Relaxed structures from a DFT study of Si substituting for Co at the coincidence interface of B20 CoSi(001) with Ti-terminated TiN(111)

They can include metastable forms and reference structures, such as a clean host or a free molecule. Learned potentials proposed many of the starting structures, and made any amorphous part.

A periodic cell (Co71N45Si73Ti60), relaxed in r2SCAN with the first 54 atoms held:
249
Lattice="8.7644 0 0 -4.3822 13.1466 0 -0.7296 0.1152 23.0593" pbc="T T T"
N 1.45 0.997 18.618
N 7.294 0.954 18.637
N 2.917 3.534 18.581
N 0.014 3.611 18.566
N 5.823 3.569 18.634
N -1.472 6.168 18.585
N 1.44 6.208 18.599
N 4.365 6.162 18.616
N 4.38 0.949 18.683
N -2.945 8.817 18.679
N -0.006 8.824 18.674
N 2.901 8.774 18.662
N -1.475 11.44 18.699
N -4.361 11.509 18.673
N 1.457 11.472 18.734
Ti 2.895 5.268 19.647
Ti -1.435 2.768 19.661
Ti -1.472 7.897 19.737
Ti 2.973 10.552 19.706
Ti 0.004 0.122 19.779
Ti 2.877 0.099 19.753
Ti 4.371 2.693 19.843
Ti 1.453 2.789 19.82
Ti 5.835 5.296 19.815
Ti -0.015 5.352 19.8
Ti 4.337 7.865 19.83
Ti -2.953 10.542 19.849
Ti 1.444 7.903 19.906
Ti -0.01 10.596 19.942
Ti 1.472 13.241 19.915
Co -0.924 4.048 21.729
Co 3.558 4.154 21.725
Si 2.731 1.835 21.796
Si -1.687 6.347 21.818
Si 2.69 6.474 21.803
Si 6.923 1.785 21.872
Co -0.784 8.612 21.863
Co 3.519 8.699 21.856
Co -0.718 12.825 21.891
Co 3.406 12.785 21.879
Si -1.666 10.73 22
Si 2.469 10.727 22.034
Si 1.313 4.169 22.196
Si -3.056 12.839 22.184
Si 5.69 4.057 22.405
Si -3.041 8.518 22.393
Co 0.435 1.923 22.494
Co 0.453 6.366 22.608
Co 4.849 6.366 22.59
Si 1.326 8.508 22.609
Co 4.795 1.92 22.721
Co -3.926 10.729 22.677
Si 1.307 12.811 22.71
Co 0.402 10.696 22.89
Co -1.04 5.254 0.846
Co 3.325 5.26 0.804
Co 3.302 0.836 0.853
Co 7.753 0.878 0.944
Si -0.14 3.102 0.876
Si 4.18 3.124 0.885
Si -0.166 7.495 0.947
Si 4.24 7.515 0.932
Co -1.069 9.613 0.974
Co 3.343 9.648 1.015
Si -0.204 11.883 1.05
Si 4.245 11.867 1.02
Si 1.199 0.913 1.692
Si 1.202 5.285 1.67
Si 5.577 5.294 1.666
Si 5.561 0.923 1.775
Co 2.067 3.046 1.757
Co 6.469 3.057 1.777
Co -2.311 7.438 1.806
Co 2.083 7.434 1.811
Si -3.188 9.681 1.77
Si 1.193 9.665 1.861
Co -2.32 11.823 1.87
Co 2.08 11.828 1.902
Co -0.129 3.979 3.036
Co 4.247 3.983 3.026
Si 3.36 1.742 3.112
Si 7.766 1.75 3.134
Si -1.002 6.108 3.098
Si 3.386 6.113 3.091
Co -0.142 8.343 3.115
Co 4.255 8.357 3.107
Co -0.144 12.758 3.138
Co 4.258 12.76 3.131
Si -1.014 10.499 3.192
Si 3.391 10.511 3.207
Si 2.002 3.929 3.892
Si 6.389 3.933 3.901
Co 1.139 1.786 3.994
Co 5.509 1.789 3.989
Co 1.133 6.168 3.967
Co 5.515 6.166 3.964
Si -2.369 8.308 3.96
Si 2.016 8.306 3.967
Si -2.388 12.695 3.986
Si 2.002 12.698 3.996
Co -3.242 10.549 4.051
Co 1.13 10.552 4.056
Co -1.058 5.248 5.243
Co 3.313 5.248 5.227
Co 3.309 0.869 5.288
Co 7.702 0.872 5.287
Si -0.198 3.104 5.294
Si 4.18 3.107 5.272
Si -0.186 7.487 5.333
Si 4.205 7.496 5.32
Co -1.063 9.635 5.33
Co 3.323 9.636 5.33
Si -0.205 11.867 5.372
Si 4.197 11.874 5.373
Si 5.545 0.912 6.13
Co 2.038 3.043 6.146
Co 6.433 3.042 6.148
Si 1.168 5.295 6.093
Si 5.57 5.289 6.081
Si 1.158 0.914 6.164
Co -2.328 7.446 6.185
Co 2.043 7.461 6.177
Si -3.2 9.684 6.194
Si 1.182 9.689 6.192
Co 2.054 11.809 6.23
Co -2.345 11.819 6.255
Co -0.151 3.967 7.419
Co 4.247 3.974 7.38
Si 3.365 6.129 7.424
Si 3.348 1.737 7.498
Si -1.022 6.107 7.514
Co -0.121 8.374 7.489
Co 4.239 8.369 7.489
Co -0.142 12.73 7.502
Co 4.22 12.761 7.51
Si 7.744 1.751 7.587
Si -1.019 10.497 7.603
Si 3.376 10.518 7.625
Si 1.961 3.908 8.236
Co 5.539 1.77 8.346
Si 6.405 3.93 8.269
Co 1.101 6.176 8.304
Co 5.504 6.153 8.28
Si -2.368 8.282 8.348
Si 2.025 8.297 8.342
Si 2.037 12.787 8.274
Si -2.451 12.686 8.386
Co 1.054 1.815 8.462
Co -3.276 10.546 8.495
Co 1.153 10.627 8.561
Co 3.284 5.222 9.461
Co 3.268 0.857 9.601
Si 4.188 3.138 9.627
Co -1.049 5.18 9.672
Si 4.191 7.411 9.745
Co -1.047 9.536 9.737
Co 3.285 9.614 9.806
Si -0.323 11.864 9.805
Si -0.2 7.34 9.89
Co 7.535 0.625 10.044
Si -0.176 3.07 10.184
Si 4.334 11.708 10.23
Si 5.347 5.201 10.338
Si 1.215 5.172 10.355
Si 5.292 1.125 10.539
Co 2.166 3.087 10.456
Co 6.304 3.145 10.472
Co -2.377 7.229 10.492
Co 2.075 7.285 10.482
Si 1.09 9.349 10.537
Si 1.993 11.714 10.546
Si 1.222 0.948 10.579
Si -3.183 9.426 10.559
Co -2.298 11.78 10.658
Ti 2.912 5.329 12.413
Ti 2.939 0.099 12.502
Ti 4.387 2.721 12.476
Ti -0.027 5.384 12.524
Ti 4.373 8.024 12.463
Ti -1.488 8.068 12.52
Ti 0.011 10.635 12.511
Ti 1.417 2.682 12.609
Ti 7.315 2.651 12.587
Ti 2.925 10.569 12.596
Ti -4.358 13.152 12.584
Ti 5.903 5.38 12.657
Ti 1.472 8.012 12.661
Ti -2.935 10.658 12.71
Ti 1.517 13.183 12.659
N 4.387 4.47 13.641
N 2.932 1.834 13.675
N 5.842 1.831 13.723
N -1.44 4.417 13.689
N 1.452 4.486 13.667
N -0.017 7.115 13.686
N 2.932 7.095 13.694
N 5.835 7.156 13.701
N -1.459 9.764 13.739
N 0.004 12.363 13.706
N -0.009 1.788 13.751
N 4.381 9.718 13.77
N 1.452 9.763 13.78
N 2.942 12.306 13.784
N -2.9 12.389 13.783
Ti 1.472 0.957 14.941
Ti 4.38 0.96 14.931
Ti -0.015 3.6 14.927
Ti 2.937 3.599 14.862
Ti 5.837 3.566 14.895
Ti -1.462 6.215 14.905
Ti 1.465 6.203 14.879
Ti 4.363 6.206 14.876
Ti -2.929 8.837 14.944
Ti 2.929 8.842 14.949
Ti -0.014 8.854 14.946
Ti 7.308 0.938 14.957
Ti -1.432 11.492 14.955
Ti 1.449 11.465 14.966
Ti 4.369 11.483 15.005
N -0.005 5.348 16.148
N 2.921 5.337 16.131
N 5.832 5.339 16.148
N 1.47 2.715 16.157
N 4.376 2.705 16.15
N 7.293 2.703 16.16
N -1.47 7.966 16.181
N 1.448 7.97 16.188
N 4.377 7.96 16.177
N -2.914 10.592 16.219
N -0.004 10.59 16.224
N 2.912 10.582 16.217
N -4.381 13.223 16.204
N -1.448 13.217 16.2
N 1.446 13.214 16.209
Ti 0.01 1.827 17.406
Ti 2.919 1.831 17.418
Ti 5.826 1.817 17.421
Ti 1.445 4.445 17.357
Ti 4.393 4.444 17.401
Ti -1.479 4.47 17.404
Ti -0.002 7.083 17.418
Ti 2.907 7.091 17.419
Ti 5.821 7.078 17.426
Ti -2.929 12.328 17.435
Ti -1.463 9.726 17.482
Ti 1.438 9.719 17.487
Ti 4.377 9.71 17.469
Ti 0.008 12.331 17.504
Ti 2.907 12.357 17.474

A periodic cell (Co71N45Si73Ti60), relaxed in r2SCAN with the first 54 atoms held:
249
Lattice="8.7644 0 0 -4.3822 13.1466 0 -0.7296 0.1152 23.0593" pbc="T T T"
N 1.45 0.997 18.618
N 7.294 0.954 18.637
N 2.917 3.534 18.581
N 0.014 3.611 18.566
N 5.823 3.569 18.634
N -1.472 6.168 18.585
N 1.44 6.208 18.599
N 4.365 6.162 18.616
N 4.38 0.949 18.683
N -2.945 8.817 18.679
N -0.006 8.824 18.674
N 2.901 8.774 18.662
N -1.475 11.44 18.699
N -4.361 11.509 18.673
N 1.457 11.472 18.734
Ti 2.895 5.268 19.647
Ti -1.435 2.768 19.661
Ti -1.472 7.897 19.737
Ti 2.973 10.552 19.706
Ti 0.004 0.122 19.779
Ti 2.877 0.099 19.753
Ti 4.371 2.693 19.843
Ti 1.453 2.789 19.82
Ti 5.835 5.296 19.815
Ti -0.015 5.352 19.8
Ti 4.337 7.865 19.83
Ti -2.953 10.542 19.849
Ti 1.444 7.903 19.906
Ti -0.01 10.596 19.942
Ti 1.472 13.241 19.915
Co -0.924 4.048 21.729
Co 3.558 4.154 21.725
Si 2.731 1.835 21.796
Si -1.687 6.347 21.818
Si 2.69 6.474 21.803
Si 6.923 1.785 21.872
Co -0.784 8.612 21.863
Co 3.519 8.699 21.856
Co -0.718 12.825 21.891
Co 3.406 12.785 21.879
Si -1.666 10.73 22
Si 2.469 10.727 22.034
Si 1.313 4.169 22.196
Si -3.056 12.839 22.184
Si 5.69 4.057 22.405
Si -3.041 8.518 22.393
Co 0.435 1.923 22.494
Co 0.453 6.366 22.608
Co 4.849 6.366 22.59
Si 1.326 8.508 22.609
Co 4.795 1.92 22.721
Co -3.926 10.729 22.677
Si 1.307 12.811 22.71
Co 0.402 10.696 22.89
Co -1.022 5.253 0.844
Co 3.342 5.26 0.804
Co 3.32 0.838 0.854
Co 7.772 0.877 0.941
Si -0.12 3.105 0.877
Si 4.199 3.127 0.889
Si -0.148 7.497 0.948
Si 4.258 7.517 0.931
Co -1.05 9.612 0.974
Co 3.363 9.649 1.012
Si 4.264 11.87 1.02
Si -0.184 11.888 1.051
Si 1.222 0.917 1.69
Si 1.225 5.287 1.669
Si 5.599 5.295 1.666
Si 5.587 0.927 1.776
Co 2.092 3.047 1.761
Co 6.493 3.058 1.78
Co -2.288 7.437 1.807
Co 2.106 7.434 1.811
Si -3.164 9.684 1.767
Si 1.219 9.667 1.86
Co -2.294 11.825 1.869
Co 2.105 11.829 1.904
Co -0.092 3.98 3.037
Co 4.283 3.983 3.031
Si 3.4 1.746 3.115
Si 7.803 1.753 3.133
Si -0.966 6.11 3.096
Si 3.422 6.115 3.091
Co -0.104 8.343 3.115
Co 4.292 8.356 3.105
Co -0.103 12.76 3.14
Co 4.298 12.762 3.13
Si -0.974 10.503 3.188
Si 3.43 10.513 3.202
Si 2.044 3.932 3.897
Si 6.43 3.934 3.905
Co 1.181 1.79 3.989
Co 5.551 1.789 3.996
Co 1.173 6.168 3.966
Co 5.555 6.166 3.963
Si -2.329 8.31 3.957
Si 2.06 8.307 3.967
Co -3.198 10.553 4.041
Si -2.341 12.701 3.981
Si 2.047 12.702 4.003
Co 1.176 10.553 4.054
Co 3.368 5.249 5.229
Co -1.01 5.252 5.241
Co 3.365 0.869 5.291
Co 7.762 0.878 5.287
Si -0.144 3.112 5.295
Si 4.234 3.107 5.282
Si -0.134 7.49 5.329
Si 4.259 7.498 5.322
Co -1.008 9.636 5.321
Co 3.386 9.638 5.322
Si -0.134 11.874 5.372
Si 4.246 11.875 5.37
Si 1.211 0.926 6.143
Si 1.224 5.301 6.095
Si 5.624 5.292 6.083
Si 5.623 0.912 6.151
Co 2.095 3.048 6.151
Co 6.496 3.043 6.155
Co -2.274 7.452 6.184
Co 2.102 7.457 6.175
Si -3.136 9.689 6.182
Si 1.249 9.687 6.181
Co -2.275 11.808 6.239
Co 2.118 11.827 6.243
Co -0.083 3.979 7.417
Co 4.31 3.972 7.391
Si 3.427 6.134 7.429
Si 3.419 1.748 7.519
Si -0.953 6.12 7.513
Co -0.073 8.362 7.479
Co 4.343 8.384 7.486
Co -4.458 12.749 7.496
Co -0.064 12.75 7.507
Si 7.82 1.746 7.589
Si -0.933 10.507 7.586
Si 3.473 10.523 7.624
Si 2.027 3.924 8.244
Si 6.475 3.937 8.265
Co 1.163 6.194 8.316
Co 5.573 6.159 8.276
Si 2.082 8.305 8.338
Si -2.346 12.764 8.276
Co 1.16 1.815 8.431
Co 5.6 1.779 8.354
Si -2.281 8.285 8.358
Co 1.249 10.527 8.402
Si 2.131 12.714 8.395
Co -3.18 10.668 8.636
Co 3.351 5.229 9.47
Co 3.308 0.775 9.67
Si 4.256 3.112 9.652
Co -0.975 5.195 9.661
Si 4.261 7.393 9.736
Co -0.974 9.608 9.722
Co 3.422 9.546 9.758
Si 0.053 11.903 9.762
Co 7.784 0.846 9.861
Si -0.091 7.403 9.96
Si -0.121 3.111 10.186
Si 5.422 5.193 10.319
Si 4.2 11.724 10.264
Si 1.277 5.204 10.36
Si 5.496 1.016 10.5
Co 2.234 3.109 10.462
Co 6.354 3.148 10.468
Co -2.288 7.21 10.496
Co 2.154 7.323 10.49
Si 1.265 9.586 10.527
Si 1.249 1.057 10.598
Si -3.155 9.319 10.599
Si -2.067 11.545 10.582
Co 2.02 11.902 10.648
Ti 4.381 2.683 12.441
Ti 2.904 5.328 12.426
Ti 2.88 0.098 12.526
Ti -0.043 5.381 12.505
Ti 4.333 8.005 12.476
Ti -1.51 8.053 12.543
Ti -0.041 10.638 12.509
Ti 1.411 2.697 12.633
Ti 7.304 2.651 12.583
Ti 1.431 8.033 12.62
Ti 2.883 10.577 12.572
Ti -4.437 13.179 12.556
Ti 5.888 5.372 12.66
Ti -2.981 10.653 12.726
Ti 1.468 13.165 12.712
N 4.376 4.453 13.631
N 2.912 1.836 13.682
N 5.823 1.826 13.73
N -1.451 4.416 13.687
N 1.44 4.494 13.669
N -0.034 7.109 13.686
N 2.9 7.097 13.686
N 5.816 7.15 13.706
N -1.489 9.765 13.743
N -0.036 12.35 13.725
N -0.021 1.798 13.756
N 4.335 9.707 13.756
N 1.427 9.759 13.78
N 2.913 12.306 13.801
N -2.943 12.402 13.758
Ti 1.449 0.951 14.938
Ti 4.348 0.965 14.939
Ti -0.03 3.599 14.928
Ti 2.932 3.596 14.864
Ti 5.821 3.562 14.89
Ti -1.476 6.211 14.908
Ti 1.449 6.209 14.87
Ti 4.349 6.206 14.877
Ti -2.948 8.841 14.947
Ti 2.912 8.835 14.948
Ti -0.042 8.851 14.937
Ti 7.303 0.943 14.967
Ti -1.456 11.484 14.97
Ti 1.423 11.453 14.967
Ti 4.358 11.477 14.989
N -0.013 5.349 16.149
N 2.91 5.336 16.128
N 5.822 5.339 16.146
N 1.461 2.713 16.159
N 4.368 2.704 16.152
N 7.284 2.707 16.163
N -1.482 7.963 16.184
N 1.435 7.97 16.184
N 4.361 7.958 16.176
N -2.933 10.588 16.22
N -0.022 10.586 16.228
N 2.899 10.579 16.215
N -4.392 13.221 16.206
N -1.462 13.214 16.202
N 1.435 13.212 16.215
Ti 0.005 1.829 17.41
Ti 2.913 1.83 17.417
Ti 5.823 1.816 17.423
Ti 1.44 4.448 17.359
Ti 4.391 4.444 17.402
Ti -1.485 4.47 17.404
Ti -0.005 7.082 17.418
Ti 2.902 7.09 17.418
Ti 5.814 7.079 17.424
Ti -2.937 12.329 17.431
Ti -1.469 9.724 17.485
Ti 1.431 9.718 17.484
Ti 4.37 9.71 17.469
Ti 0.003 12.331 17.507
Ti 2.903 12.355 17.477

A periodic cell (Co71N45Si73Ti60), relaxed in r2SCAN with the first 54 atoms held:
249
Lattice="8.7644 0 0 -4.3822 13.1466 0 -0.7296 0.1152 23.0593" pbc="T T T"
N 1.45 0.997 18.618
N 7.294 0.954 18.637
N 2.917 3.534 18.581
N 0.014 3.611 18.566
N 5.823 3.569 18.634
N -1.472 6.168 18.585
N 1.44 6.208 18.599
N 4.365 6.162 18.616
N 4.38 0.949 18.683
N -2.945 8.817 18.679
N -0.006 8.824 18.674
N 2.901 8.774 18.662
N -1.475 11.44 18.699
N -4.361 11.509 18.673
N 1.457 11.472 18.734
Ti 2.895 5.268 19.647
Ti -1.435 2.768 19.661
Ti -1.472 7.897 19.737
Ti 2.973 10.552 19.706
Ti 0.004 0.122 19.779
Ti 2.877 0.099 19.753
Ti 4.371 2.693 19.843
Ti 1.453 2.789 19.82
Ti 5.835 5.296 19.815
Ti -0.015 5.352 19.8
Ti 4.337 7.865 19.83
Ti -2.953 10.542 19.849
Ti 1.444 7.903 19.906
Ti -0.01 10.596 19.942
Ti 1.472 13.241 19.915
Co -0.924 4.048 21.729
Co 3.558 4.154 21.725
Si 2.731 1.835 21.796
Si -1.687 6.347 21.818
Si 2.69 6.474 21.803
Si 6.923 1.785 21.872
Co -0.784 8.612 21.863
Co 3.519 8.699 21.856
Co -0.718 12.825 21.891
Co 3.406 12.785 21.879
Si -1.666 10.73 22
Si 2.469 10.727 22.034
Si 1.313 4.169 22.196
Si -3.056 12.839 22.184
Si 5.69 4.057 22.405
Si -3.041 8.518 22.393
Co 0.435 1.923 22.494
Co 0.453 6.366 22.608
Co 4.849 6.366 22.59
Si 1.326 8.508 22.609
Co 4.795 1.92 22.721
Co -3.926 10.729 22.677
Si 1.307 12.811 22.71
Co 0.402 10.696 22.89
Co -1.02 5.263 0.844
Co 3.345 5.27 0.803
Co 3.322 0.847 0.855
Co 7.774 0.885 0.941
Si -0.117 3.114 0.876
Si 4.203 3.137 0.887
Si -0.146 7.51 0.947
Si 4.261 7.529 0.93
Co -1.05 9.624 0.975
Co 3.364 9.66 1.014
Si 4.268 11.881 1.021
Si -0.181 11.898 1.053
Si 1.225 0.933 1.691
Si 1.229 5.304 1.667
Si 5.603 5.312 1.664
Si 5.591 0.942 1.777
Co 2.095 3.063 1.759
Co 6.496 3.072 1.779
Co -2.288 7.457 1.805
Co 2.108 7.454 1.809
Si -3.162 9.704 1.77
Si 1.221 9.689 1.864
Co -2.292 11.844 1.873
Co 2.107 11.849 1.905
Co -0.088 4.002 3.032
Co 4.287 4.006 3.027
Si 3.406 1.768 3.114
Si 7.81 1.774 3.132
Si -0.963 6.135 3.089
Si 3.427 6.139 3.085
Co -0.104 8.369 3.11
Co 4.294 8.382 3.103
Co -0.099 12.785 3.142
Co 4.304 12.786 3.132
Si -0.971 10.531 3.191
Si 3.435 10.542 3.203
Si 2.05 3.961 3.889
Si 6.435 3.963 3.901
Co 1.188 1.816 3.989
Co 5.56 1.816 3.993
Co 1.176 6.203 3.953
Co 5.558 6.197 3.957
Si -2.325 8.345 3.955
Si 2.061 8.344 3.962
Co -3.197 10.59 4.047
Si -2.334 12.732 3.99
Si 2.055 12.734 4.006
Co 1.175 10.592 4.055
Co -1.003 5.29 5.23
Co 3.368 5.285 5.223
Co 3.377 0.908 5.296
Co 7.777 0.914 5.293
Si -0.139 3.144 5.282
Si 4.248 3.143 5.274
Si -0.131 7.537 5.324
Si 4.26 7.535 5.313
Co -1.008 9.681 5.324
Co 3.38 9.68 5.32
Si -0.132 11.917 5.392
Si 4.261 11.919 5.387
Co 2.107 3.075 6.14
Co 6.506 3.088 6.148
Si 5.633 5.336 6.076
Si 1.221 5.357 6.066
Si 1.233 0.96 6.164
Si 5.634 0.95 6.151
Co -2.269 7.494 6.178
Co 2.104 7.508 6.168
Si -3.131 9.742 6.187
Si 1.24 9.746 6.188
Co 2.122 11.876 6.248
Co -2.269 11.876 6.266
Co -0.081 4.029 7.388
Co 4.31 4.029 7.377
Si 3.431 6.188 7.439
Si 3.434 1.789 7.518
Si -0.943 6.175 7.506
Co -0.073 8.418 7.482
Co 4.327 8.42 7.464
Co -4.419 12.82 7.529
Co -0.061 12.807 7.529
Si 7.865 1.805 7.589
Si -0.943 10.568 7.621
Si 3.457 10.581 7.599
Si 2.018 4.043 8.142
Co 5.665 1.816 8.327
Si 6.512 4.005 8.255
Co 5.576 6.207 8.269
Co 1.187 6.258 8.291
Si -2.284 8.351 8.344
Si 2.083 8.394 8.31
Co 1.202 10.626 8.437
Si -2.305 12.751 8.412
Si 2.119 12.757 8.404
Co -3.19 10.609 8.475
Co 1.184 1.973 8.552
Si 4.429 3.19 9.544
Co 3.279 5.187 9.517
Co 3.364 1.017 9.698
Co -0.942 5.263 9.673
Si 4.308 7.494 9.705
Co 3.433 9.641 9.707
Co 7.805 0.904 9.83
Co -0.952 9.629 9.757
Si -0.083 7.519 9.894
Si -0.103 11.933 9.96
Si 4.272 11.795 10.138
Si -0.141 3.143 10.301
Si 5.418 5.294 10.324
Si 1.231 5.484 10.418
Co 2.229 7.457 10.438
Si 5.573 1.079 10.496
Si 2.368 3.112 10.476
Co 6.387 3.253 10.49
Co -2.283 7.287 10.473
Si -3.114 9.494 10.541
Si 1.29 9.641 10.524
Si 1.255 0.841 10.575
Co -2.238 11.818 10.622
Co 2.048 11.94 10.625
Ti 4.354 2.626 12.427
Ti 2.881 5.316 12.427
Ti 4.368 8.012 12.429
Ti -0.06 5.297 12.536
Ti -1.516 8.042 12.535
Ti -0.017 10.62 12.527
Ti -4.431 13.134 12.548
Ti 7.277 2.603 12.582
Ti 1.432 8.003 12.599
Ti 2.9 10.572 12.561
Ti -1.492 13.206 12.559
Ti 1.379 2.65 12.658
Ti 5.88 5.34 12.661
Ti -2.953 10.65 12.715
Ti 1.461 13.148 12.705
N 4.364 4.43 13.622
N 2.908 1.814 13.701
N -1.466 4.378 13.701
N 1.44 4.465 13.675
N -0.04 7.074 13.662
N 2.902 7.085 13.664
N 5.814 7.131 13.69
N -1.484 9.747 13.736
N 4.352 9.703 13.747
N -0.031 12.334 13.74
N -0.04 1.759 13.759
N 5.808 1.799 13.75
N 1.442 9.742 13.765
N 2.91 12.296 13.797
N -2.941 12.381 13.785
Ti 1.446 0.938 14.945
Ti 4.343 0.95 14.949
Ti 5.814 3.545 14.891
Ti -0.026 3.575 14.93
Ti 2.922 3.58 14.876
Ti -1.485 6.204 14.906
Ti 1.441 6.187 14.863
Ti 4.346 6.205 14.868
Ti -2.946 8.822 14.937
Ti -0.029 8.828 14.927
Ti 2.907 8.822 14.926
Ti 7.3 0.926 14.975
Ti 1.427 11.437 14.967
Ti -1.452 11.46 14.97
Ti 4.352 11.466 14.995
N -0.014 5.341 16.148
N 2.909 5.329 16.126
N 5.818 5.329 16.143
N 1.458 2.705 16.163
N 4.364 2.696 16.157
N 7.279 2.694 16.167
N 4.362 7.949 16.169
N -1.48 7.956 16.179
N 1.438 7.957 16.176
N -2.933 10.577 16.221
N -0.018 10.572 16.225
N 2.901 10.564 16.213
N -4.396 13.211 16.211
N -1.464 13.204 16.21
N 1.433 13.201 16.218
Ti 0.005 1.823 17.412
Ti 2.913 1.829 17.424
Ti 5.819 1.811 17.423
Ti 1.44 4.446 17.361
Ti 4.389 4.441 17.399
Ti -1.485 4.467 17.404
Ti -0.006 7.082 17.417
Ti 2.902 7.085 17.41
Ti 5.816 7.072 17.421
Ti -2.937 12.323 17.435
Ti -1.471 9.719 17.482
Ti 1.433 9.714 17.481
Ti 4.371 9.701 17.466
Ti 0.003 12.325 17.511
Ti 2.902 12.348 17.477
